Relaxed crystal structures

Ba3Mo2O9 (R-3m), relaxed in r2SCAN:
{"group": "R-3m", "cell": {"a": 5.742, "c": 20.788}, "sites": [["Ba", "3a", 0, 0, 0], ["Ba", "6c", 0, 0, 0.2152], ["Mo", "6c", 0, 0, 0.3956], ["O", "9e", 0.5, 0, 0], ["O", "18h", 0.1752, 0.8248, 0.1048]]}
